Relaxed structures from a DFT study of the reaction O-H* + W(NtBu)2(NMe2)2 → O-W(NtBu)2(NMe2)* + HNMe2 (first ligand exchange) on hydroxylated α-Al2O3(0001), with 15.3 bridging OH per nm²

They can include metastable forms and reference structures, such as a clean host or a free molecule. Learned potentials proposed many of the starting structures, and made any amorphous part.

A slab (Al49C10H44N3O84W), relaxed in r2SCAN+rVV10 with the first 35 atoms held:
191
Lattice="12.5758 0 0 -6.2879 10.891 0 0 0 27.5" pbc="T T F"
Al 0.001 0 6
Al 8.085 1.556 6
Al 3.594 3.112 6
Al -0.897 4.668 6
Al 7.187 6.224 6
Al 2.696 7.78 6
Al -1.796 9.335 6
O 11.002 0.59 6.137
O 1.299 1.069 6.137
O 3.871 1.453 6.137
O 6.511 2.146 6.137
O 9.383 2.625 6.137
O -0.621 3.009 6.137
O 2.019 3.702 6.137
O 4.892 4.181 6.137
O 7.464 4.565 6.137
O -2.472 5.258 6.137
O 0.401 5.737 6.137
O 2.972 6.121 6.137
O 5.612 6.814 6.137
O -4.091 7.293 6.137
O -1.519 7.677 6.137
O 1.121 8.369 6.137
O 3.994 8.848 6.137
O 6.565 9.233 6.137
O -3.37 9.925 6.137
O -0.498 10.404 6.137
O 2.074 10.789 6.137
Al 5.391 1.038 7.002
Al 0.899 2.594 7.002
Al 8.984 4.149 7.002
Al 4.492 5.705 7.002
Al 0.001 7.261 7.002
Al -4.491 8.817 7.002
Al 3.594 10.373 7.002
Al 2.696 0.519 7.28
Al 10.78 2.075 7.281
Al 6.289 3.631 7.282
Al 1.797 5.187 7.282
Al -2.695 6.742 7.28
Al 5.39 8.299 7.281
Al 0.899 9.855 7.28
O 4.275 0.065 8.279
O 6.79 0.558 8.279
O 9.598 0.933 8.28
O -0.216 1.623 8.28
O 2.298 2.116 8.278
O 5.107 2.488 8.279
O 7.869 3.176 8.281
O 10.382 3.67 8.277
O 0.617 4.047 8.281
O 3.376 4.734 8.285
O 5.89 5.226 8.277
O 8.699 5.6 8.277
O -1.111 6.287 8.28
O 1.4 6.783 8.277
O 4.204 7.154 8.283
O 6.969 7.845 8.278
O -3.094 8.339 8.275
O -0.282 8.712 8.278
O 2.478 9.402 8.278
O 4.993 9.896 8.277
O -4.775 10.269 8.277
Al 0.002 0.001 9.15
Al 7.185 6.221 9.147
Al 2.693 7.782 9.145
Al -1.796 9.332 9.148
Al 8.086 1.554 9.154
Al 3.596 3.109 9.153
Al -0.897 4.666 9.151
Al 5.39 1.036 9.611
Al 0.899 2.598 9.613
Al 8.981 4.147 9.61
Al 4.484 5.704 9.618
Al 0 7.262 9.611
Al -4.495 8.819 9.608
Al 3.593 10.376 9.611
O -1.532 7.896 10.448
O 8.363 0.116 10.47
O 11.187 0.481 10.468
O 1.114 0.966 10.464
O 3.872 1.675 10.463
O 6.698 2.03 10.469
O 9.199 2.519 10.468
O -0.621 3.238 10.461
O 2.205 3.586 10.475
O 4.71 4.072 10.465
O 7.464 4.786 10.462
O -2.286 5.146 10.462
O 0.223 5.646 10.483
O 2.955 6.337 10.481
O 5.797 6.701 10.463
O 8.294 7.186 10.458
O 1.312 8.255 10.468
O 3.81 8.744 10.457
O 6.566 9.459 10.46
O -3.189 9.814 10.465
O -0.686 10.296 10.463
Al 2.697 0.518 11.384
Al 10.783 2.079 11.389
Al 6.294 3.625 11.388
Al 1.802 5.171 11.422
Al -2.705 6.74 11.371
Al 5.398 8.302 11.387
Al 0.897 9.849 11.389
Al 12.556 0.024 11.72
Al 8.068 1.57 11.729
Al 3.58 3.128 11.723
Al -0.914 4.694 11.72
Al 7.161 6.241 11.717
Al 2.696 7.791 11.704
Al -1.822 9.355 11.718
H -0.614 6.891 12.547
O 4.241 7.331 12.529
O -0.278 8.871 12.524
O 6.936 0.437 12.601
H 4.831 0.588 12.646
O 9.611 1.101 12.575
O -0.414 1.552 12.618
O 2.455 1.996 12.615
H 0.339 2.168 12.627
O 5.119 2.649 12.57
O 7.666 3.093 12.631
O -2.043 3.567 12.608
O 0.621 4.242 12.574
O 3.182 4.646 12.626
O 6.043 5.107 12.606
O 8.705 5.766 12.563
O -1.323 6.23 12.616
O 6.781 7.77 12.621
O -2.953 8.224 12.598
H 7.543 8.374 12.637
O 2.272 9.297 12.642
O 5.149 9.783 12.61
O -4.768 10.44 12.569
O -2.219 10.874 12.629
H 8.419 3.708 12.651
H 3.923 5.274 12.66
O 1.621 6.699 12.737
H 3.026 9.911 12.687
H 7.275 0.14 13.448
H 2.871 1.684 13.423
H -1.656 3.304 13.447
H 6.431 4.827 13.438
H -2.573 7.942 13.433
H 5.566 9.457 13.411
H 9.779 1.368 13.478
H 5.285 2.907 13.477
H 0.744 4.545 13.487
H 8.868 6.033 13.467
H 4.268 7.519 13.471
H -0.067 8.867 13.467
H -4.613 10.713 13.473
W 1.603 6.851 14.629
H 5.807 6.896 14.729
H -0.039 2.836 14.765
H 2.433 3.208 15.021
N 0.955 5.347 15.294
H -1.342 7.015 15.258
N 0.355 8.251 15.259
H 4.878 9.258 15.282
H 1.783 9.786 15.327
N 3.153 7.288 15.352
H -1.684 8.762 15.354
H 0.091 10.335 15.418
H 5.101 5.501 15.564
C -0.24 3.279 15.742
H -1.177 3.842 15.699
C 5.442 6.531 15.692
C -1.008 7.96 15.685
C 0.8 9.555 15.734
C 2.238 3.449 16.067
C 0.907 4.202 16.173
C 4.292 7.392 16.23
C 4.718 8.865 16.287
H 3.056 4.076 16.427
H 6.276 6.54 16.4
H -0.36 2.464 16.459
H 2.21 2.53 16.657
H -1.079 7.899 16.78
H 3.939 9.467 16.758
H 0.854 9.582 16.831
H 5.64 8.978 16.861
C 0.662 4.682 17.607
H 3.668 5.861 17.632
C 3.912 6.924 17.638
H -0.299 5.195 17.672
H 1.444 5.376 17.914
H 3.041 7.476 17.997
H 0.65 3.836 18.298
H 4.74 7.084 18.332

A slab (Al49C10H44N3O84W), relaxed in r2SCAN+rVV10 with the first 35 atoms held:
191
Lattice="12.5758 0 0 -6.2879 10.891 0 0 0 27.5" pbc="T T F"
Al 0.001 0 6
Al 8.085 1.556 6
Al 3.594 3.112 6
Al -0.897 4.668 6
Al 7.187 6.224 6
Al 2.696 7.78 6
Al -1.796 9.335 6
O 11.002 0.59 6.137
O 1.299 1.069 6.137
O 3.871 1.453 6.137
O 6.511 2.146 6.137
O 9.383 2.625 6.137
O -0.621 3.009 6.137
O 2.019 3.702 6.137
O 4.892 4.181 6.137
O 7.464 4.565 6.137
O -2.472 5.258 6.137
O 0.401 5.737 6.137
O 2.972 6.121 6.137
O 5.612 6.814 6.137
O -4.091 7.293 6.137
O -1.519 7.677 6.137
O 1.121 8.369 6.137
O 3.994 8.848 6.137
O 6.565 9.233 6.137
O -3.37 9.925 6.137
O -0.498 10.404 6.137
O 2.074 10.789 6.137
Al 5.391 1.038 7.002
Al 0.899 2.594 7.002
Al 8.984 4.149 7.002
Al 4.492 5.705 7.002
Al 0.001 7.261 7.002
Al -4.491 8.817 7.002
Al 3.594 10.373 7.002
Al 2.696 0.518 7.28
Al 10.779 2.076 7.282
Al 6.29 3.63 7.281
Al 1.796 5.187 7.28
Al -2.695 6.742 7.282
Al 5.391 8.298 7.28
Al 0.899 9.855 7.281
O 4.276 0.063 8.28
O 6.789 0.558 8.276
O 9.598 0.933 8.278
O -0.215 1.621 8.28
O 2.298 2.116 8.277
O 5.105 2.487 8.275
O 7.867 3.179 8.281
O 10.38 3.671 8.276
O 0.616 4.046 8.281
O 3.376 4.736 8.278
O 5.89 5.228 8.28
O 8.697 5.6 8.283
O -1.114 6.288 8.28
O 1.403 6.782 8.28
O 4.206 7.157 8.277
O 6.971 7.845 8.28
O -3.092 8.337 8.277
O -0.282 8.711 8.28
O 2.48 9.4 8.283
O 4.992 9.894 8.279
O -4.773 10.268 8.277
Al 0.004 -0.001 9.147
Al 3.596 3.112 9.14
Al 8.084 1.557 9.151
Al -0.903 4.664 9.153
Al 7.188 6.225 9.16
Al 2.699 7.778 9.151
Al -1.796 9.332 9.152
Al 5.392 1.035 9.611
Al 0.896 2.597 9.612
Al 8.975 4.153 9.62
Al 4.497 5.702 9.602
Al -0.007 7.263 9.609
Al -4.49 8.812 9.61
Al 3.591 10.375 9.612
O 8.359 0.122 10.459
O 11.186 0.478 10.469
O 1.116 0.966 10.465
O 3.863 1.662 10.458
O 6.694 2.036 10.46
O 9.198 2.521 10.465
O -0.624 3.233 10.456
O 2.21 3.592 10.468
O 4.696 4.062 10.456
O 7.45 4.789 10.476
O -2.284 5.143 10.47
O 0.218 5.643 10.466
O 2.987 6.343 10.478
O 5.786 6.719 10.457
O 8.296 7.183 10.469
O -1.525 7.896 10.462
O 1.306 8.248 10.47
O 3.811 8.743 10.474
O 6.569 9.462 10.459
O -3.187 9.806 10.469
O -0.686 10.293 10.464
Al 2.695 0.5 11.388
Al 10.78 2.079 11.389
Al 6.286 3.625 11.417
Al 1.784 5.199 11.376
Al -2.694 6.732 11.395
Al 5.405 8.303 11.368
Al 0.896 9.856 11.384
Al 12.557 0.03 11.716
Al 8.063 1.58 11.719
Al 3.57 3.084 11.696
Al -0.901 4.684 11.731
Al 7.159 6.231 11.74
Al 2.657 7.795 11.725
Al -1.813 9.343 11.726
H 4.111 5.146 12.378
O 0.654 4.211 12.535
O 6.005 5.119 12.546
O 6.915 0.451 12.582
H 4.826 0.59 12.643
O 9.604 1.092 12.569
O -0.42 1.547 12.62
O 2.447 1.999 12.617
H 0.328 2.169 12.639
O 5.105 2.645 12.558
O 7.65 3.08 12.63
O -2.036 3.557 12.611
O 3.277 4.68 12.599
O 8.709 5.761 12.563
O -1.311 6.205 12.63
O 6.765 7.767 12.618
O -2.944 8.218 12.61
H 7.531 8.367 12.636
O -0.266 8.857 12.558
O 2.272 9.34 12.595
O 5.166 9.776 12.624
H 3.002 9.981 12.606
O -4.77 10.437 12.57
O -2.218 10.868 12.626
H 8.367 3.732 12.688
O 1.708 6.6 12.712
H -0.567 6.829 12.669
O 4.196 7.385 12.682
H 2.84 1.716 13.446
H 5.601 5.209 13.442
H 4.262 8.007 13.415
H 5.639 9.496 13.413
H 7.224 0.222 13.46
H 9.761 1.357 13.475
H 5.311 2.888 13.461
H -1.669 3.284 13.455
H 0.861 4.414 13.466
H 8.856 5.958 13.488
H -2.577 7.934 13.45
H -0.088 9.054 13.478
H -4.605 10.704 13.474
W 2.717 6.07 14.341
H 1.329 9.69 14.714
H -0.131 2.89 14.862
N 4.58 5.39 14.924
H 3.778 9.944 14.868
H 3.967 3.382 15.025
H 5.605 7.222 15.041
N 1.646 4.889 15.114
H -0.965 5.342 15.132
N 2.686 7.54 15.301
H 5.703 3.653 15.36
C 4.685 4.056 15.494
H 6.52 5.831 15.607
C 5.517 6.284 15.587
H 1.222 2.346 15.845
C 0.337 2.986 15.844
C 1.253 9.414 15.766
H 0.393 8.754 15.903
C 3.737 9.637 15.916
C 0.735 4.438 16.138
C -0.505 5.339 16.124
C 2.55 8.689 16.145
H 4.675 9.142 16.177
H -0.218 6.365 16.363
H 1.112 10.31 16.376
H 3.639 10.531 16.537
H -0.359 2.616 16.601
H 4.481 4.05 16.577
H 5.228 6.502 16.627
H -1.239 4.999 16.859
H 2.277 3.82 17.527
C 1.424 4.5 17.505
C 2.497 8.268 17.616
H 1.787 5.509 17.7
H 1.61 7.661 17.805
H 3.38 7.684 17.88
H 0.73 4.212 18.298
H 2.455 9.148 18.263

A slab (Al49C10H44N3O84W), relaxed in r2SCAN+rVV10 with the first 35 atoms held:
191
Lattice="12.5758 0 0 -6.2879 10.891 0 0 0 27.5" pbc="T T F"
Al 0.001 0 6
Al 8.085 1.556 6
Al 3.594 3.112 6
Al -0.897 4.668 6
Al 7.187 6.224 6
Al 2.696 7.78 6
Al -1.796 9.335 6
O 11.002 0.59 6.137
O 1.299 1.069 6.137
O 3.871 1.453 6.137
O 6.511 2.146 6.137
O 9.383 2.625 6.137
O -0.621 3.009 6.137
O 2.019 3.702 6.137
O 4.892 4.181 6.137
O 7.464 4.565 6.137
O -2.472 5.258 6.137
O 0.401 5.737 6.137
O 2.972 6.121 6.137
O 5.612 6.814 6.137
O -4.091 7.293 6.137
O -1.519 7.677 6.137
O 1.121 8.369 6.137
O 3.994 8.848 6.137
O 6.565 9.233 6.137
O -3.37 9.925 6.137
O -0.498 10.404 6.137
O 2.074 10.788 6.137
Al 5.39 1.038 7.002
Al 0.899 2.594 7.002
Al 8.984 4.149 7.002
Al 4.492 5.705 7.002
Al 0.001 7.261 7.002
Al -4.49 8.817 7.002
Al 3.594 10.373 7.002
Al 2.695 0.517 7.281
Al 10.779 2.073 7.282
Al 6.291 3.63 7.28
Al 1.796 5.191 7.279
Al -2.694 6.744 7.28
Al 5.39 8.298 7.281
Al 0.899 9.854 7.282
O 4.273 0.069 8.284
O 6.787 0.56 8.28
O 9.598 0.933 8.28
O -0.216 1.622 8.285
O 2.295 2.116 8.282
O 5.106 2.489 8.281
O 7.871 3.174 8.283
O 10.387 3.666 8.283
O 0.613 4.043 8.283
O 3.378 4.73 8.274
O 5.893 5.223 8.276
O 8.703 5.596 8.278
O -1.116 6.29 8.279
O 1.397 6.785 8.275
O 4.211 7.156 8.273
O 6.973 7.844 8.278
O -3.093 8.34 8.275
O -0.286 8.716 8.278
O 2.478 9.402 8.28
O 4.992 9.894 8.278
O -4.777 10.27 8.28
Al 3.595 3.114 9.138
Al 7.193 6.22 9.148
Al 8.088 1.551 9.156
Al -0.901 4.67 9.153
Al 2.699 7.783 9.16
Al -1.8 9.335 9.154
Al 6.285 10.887 9.153
Al 5.387 1.038 9.614
Al 0.894 2.59 9.607
Al 8.985 4.143 9.617
Al 4.502 5.712 9.599
Al -0.006 7.274 9.608
Al -4.497 8.812 9.612
Al 3.588 10.365 9.618
O 2.972 6.341 10.421
O 8.358 0.123 10.465
O 11.183 0.474 10.472
O 1.103 0.963 10.474
O 3.854 1.682 10.468
O 6.693 2.035 10.47
O 9.204 2.519 10.478
O -0.6 3.224 10.496
O 2.197 3.607 10.473
O 4.704 4.078 10.465
O 7.466 4.782 10.465
O -2.278 5.131 10.471
O 0.21 5.631 10.454
O 5.81 6.695 10.452
O 8.309 7.179 10.459
O -1.526 7.906 10.457
O 1.303 8.254 10.467
O 3.801 8.736 10.465
O 6.557 9.446 10.464
O -3.191 9.815 10.465
O -0.69 10.303 10.471
Al 1.805 5.248 11.315
Al 2.681 0.511 11.379
Al 10.786 2.066 11.406
Al 6.296 3.627 11.393
Al -2.681 6.735 11.383
Al 5.378 8.274 11.403
Al 0.901 9.851 11.39
Al 8.063 1.575 11.732
Al 3.584 3.133 11.695
Al -0.885 4.68 11.733
Al 7.175 6.24 11.714
Al -1.82 9.365 11.731
Al 6.243 10.86 11.724
Al 2.656 7.78 11.761
O 4.225 7.318 12.508
O 4.039 0.009 12.622
O 6.929 0.448 12.607
O 9.604 1.108 12.576
O 2.364 2.073 12.587
O 5.098 2.652 12.563
O 7.654 3.099 12.632
O -1.992 3.551 12.63
O 3.218 4.68 12.617
O 6.024 5.119 12.593
H 4 5.267 12.583
O 8.712 5.76 12.569
O -1.302 6.212 12.592
O 1.609 6.602 12.629
O 6.78 7.759 12.614
O -2.955 8.226 12.594
H 7.536 8.368 12.626
O -0.275 8.879 12.555
O 2.256 9.319 12.628
O 5.115 9.752 12.601
O -4.77 10.45 12.56
H 4.796 0.619 12.659
O -0.448 1.469 12.667
H 0.401 1.92 12.732
H 1.09 3.44 12.741
H 8.395 3.727 12.664
O 0.699 4.325 12.666
H -0.552 6.829 12.651
H 3.028 9.91 12.656
H 7.293 0.156 13.446
H 9.773 1.332 13.491
H 2.675 1.861 13.473
H 5.255 2.867 13.482
H -1.634 3.297 13.484
H 6.35 4.873 13.461
H 8.85 6.022 13.48
H 4.253 7.144 13.459
H -2.627 7.965 13.457
H -0.048 9.023 13.473
H 5.414 9.447 13.46
H -4.569 10.593 13.484
W 1.875 5.616 14.351
H -2.018 5.549 14.762
H -1.299 8.018 14.798
H 5.726 7.613 14.891
N 2.137 3.779 15.136
N 3.307 6.41 15.053
H 3.543 9.055 15.093
H 1.172 1.896 15.247
H 3.603 2.234 15.162
H 0.101 3.301 15.203
H 4.219 3.907 15.218
N 0.465 6.086 15.283
C 1.055 2.941 15.587
C 3.412 3.255 15.551
C -1.827 5.553 15.836
C -1.002 7.92 15.842
H 5.855 6.169 15.892
C 5.464 7.19 15.863
H -0.145 8.576 16.016
C -0.623 6.463 16.132
C 3.947 7.172 16.099
C 3.396 8.603 16.078
H -1.617 4.53 16.157
H 2.322 8.586 16.275
H -2.713 5.9 16.375
H -1.828 8.246 16.479
H 3.478 3.169 16.649
H 5.969 7.769 16.641
H 0.989 2.908 16.689
H 3.886 9.221 16.835
H 4.088 5.512 17.482
C 3.663 6.518 17.455
C -0.225 6.328 17.606
H 2.59 6.436 17.615
H 0.15 5.323 17.805
H 0.556 7.046 17.86
H -1.087 6.515 18.252
H 4.103 7.102 18.267

A slab (Al49C10H44N3O84W), relaxed in r2SCAN+rVV10 with the first 35 atoms held:
191
Lattice="12.5758 0 0 -6.2879 10.891 0 0 0 27.5" pbc="T T F"
Al 0.001 0 6
Al 8.085 1.556 6
Al 3.594 3.112 6
Al -0.897 4.668 6
Al 7.187 6.224 6
Al 2.696 7.78 6
Al -1.796 9.335 6
O 11.002 0.59 6.137
O 1.299 1.069 6.137
O 3.871 1.453 6.137
O 6.511 2.146 6.137
O 9.383 2.625 6.137
O -0.621 3.009 6.137
O 2.019 3.702 6.137
O 4.892 4.181 6.137
O 7.464 4.565 6.137
O -2.472 5.258 6.137
O 0.401 5.737 6.137
O 2.972 6.121 6.137
O 5.612 6.814 6.137
O -4.091 7.293 6.137
O -1.519 7.677 6.137
O 1.121 8.369 6.137
O 3.994 8.848 6.137
O 6.565 9.233 6.137
O -3.37 9.925 6.137
O -0.498 10.404 6.137
O 2.074 10.788 6.137
Al 5.39 1.038 7.002
Al 0.899 2.594 7.002
Al 8.984 4.149 7.002
Al 4.492 5.705 7.002
Al 0.001 7.261 7.002
Al -4.49 8.817 7.002
Al 3.594 10.373 7.002
Al 2.696 0.519 7.281
Al 10.78 2.075 7.281
Al 6.289 3.631 7.281
Al 1.798 5.187 7.282
Al -2.694 6.742 7.281
Al 5.391 8.299 7.282
Al 0.899 9.855 7.28
O 4.275 0.065 8.28
O 6.79 0.558 8.279
O 9.598 0.933 8.279
O -0.215 1.624 8.28
O 2.299 2.116 8.278
O 5.107 2.488 8.279
O 7.869 3.176 8.281
O 10.382 3.671 8.277
O 0.617 4.047 8.281
O 3.376 4.734 8.284
O 5.89 5.226 8.277
O 8.7 5.601 8.277
O -1.112 6.287 8.281
O 1.4 6.783 8.277
O 4.205 7.153 8.283
O 6.969 7.846 8.279
O -3.094 8.339 8.276
O -0.282 8.712 8.279
O 2.478 9.402 8.278
O 4.993 9.895 8.277
O -4.775 10.269 8.279
Al 7.185 6.221 9.149
Al 2.693 7.782 9.145
Al -1.796 9.332 9.15
Al 0.001 0.002 9.151
Al 8.087 1.554 9.152
Al 3.596 3.11 9.153
Al -0.896 4.666 9.151
Al 5.389 1.035 9.611
Al 0.899 2.597 9.613
Al 8.982 4.149 9.609
Al 4.485 5.705 9.617
Al 0 7.263 9.612
Al -4.496 8.82 9.61
Al 3.594 10.374 9.612
O 8.364 0.116 10.469
O 11.187 0.484 10.464
O 1.114 0.967 10.466
O 3.872 1.675 10.466
O 6.697 2.03 10.468
O 9.198 2.519 10.466
O -0.621 3.238 10.461
O 2.205 3.586 10.475
O 4.709 4.074 10.464
O 7.465 4.787 10.46
O -2.286 5.147 10.463
O 0.223 5.645 10.483
O 2.954 6.335 10.479
O 5.798 6.7 10.466
O 8.295 7.188 10.46
O -1.53 7.896 10.452
O 1.312 8.254 10.467
O 3.81 8.741 10.455
O 6.564 9.459 10.464
O -3.188 9.814 10.468
O -0.685 10.296 10.463
Al 2.697 0.518 11.387
Al 10.782 2.079 11.386
Al 6.294 3.626 11.38
Al 1.801 5.17 11.419
Al -2.704 6.742 11.374
Al 5.398 8.302 11.397
Al 0.899 9.847 11.388
Al 12.555 0.024 11.721
Al 8.066 1.569 11.726
Al 3.58 3.128 11.723
Al -0.915 4.695 11.721
Al 7.161 6.245 11.719
Al 2.698 7.789 11.701
Al -1.819 9.356 11.721
O 4.242 7.327 12.528
O -0.274 8.87 12.529
O 6.938 0.435 12.601
O 9.609 1.106 12.577
O -0.416 1.552 12.62
O 2.453 1.998 12.617
H 0.338 2.167 12.629
O 5.119 2.653 12.572
O 7.669 3.094 12.628
O -2.045 3.567 12.604
H 8.427 3.704 12.642
O 0.62 4.241 12.574
O 3.18 4.645 12.628
O 6.055 5.099 12.612
O 8.705 5.769 12.566
O -1.323 6.229 12.618
H -0.613 6.889 12.553
O 6.774 7.769 12.629
O -2.949 8.225 12.602
H 7.529 8.381 12.65
O 2.275 9.295 12.64
O 5.124 9.795 12.589
O -4.77 10.439 12.571
O -2.218 10.875 12.632
H 4.83 0.591 12.653
H 3.918 5.277 12.662
O 1.62 6.696 12.734
H 3.033 9.906 12.676
H 7.283 0.142 13.447
H 2.865 1.695 13.43
H -1.657 3.301 13.441
H 6.491 4.779 13.406
H -2.565 7.944 13.436
H 9.766 1.392 13.476
H 5.271 2.946 13.471
H 0.749 4.542 13.486
H 8.86 6.048 13.468
H 4.267 7.498 13.474
H -0.046 8.892 13.467
H 5.438 9.526 13.454
H -4.614 10.706 13.476
W 1.624 6.851 14.624
H -0.084 2.871 14.775
H 5.566 6.084 14.79
H 5.677 8.456 15.042
H 2.382 3.202 15.276
N 0.935 5.378 15.312
H -1.301 7.109 15.262
N 3.209 7.233 15.312
N 0.433 8.292 15.269
H -1.591 8.865 15.338
H 1.91 9.778 15.348
H -1.275 3.956 15.542
H 0.238 10.378 15.465
C -0.37 3.364 15.706
C -0.942 8.048 15.684
C 5.225 5.983 15.821
C 0.924 9.571 15.761
H 4.657 5.056 15.908
C 5.177 8.469 16.013
H 4.541 9.353 16.088
C 0.759 4.268 16.217
C 4.351 7.186 16.192
C 2.063 3.468 16.287
H -0.594 2.587 16.441
H 6.096 5.93 16.48
H 2.849 4.067 16.748
H -1.025 7.998 16.779
H 5.954 8.53 16.778
H 1.926 2.557 16.875
H 0.987 9.58 16.858
H -0.567 5.347 17.548
C 0.385 4.814 17.6
C 3.871 7.075 17.641
H 3.305 6.153 17.777
H 3.223 7.917 17.892
H 1.148 5.508 17.954
H 0.287 3.998 18.32
H 4.718 7.068 18.331
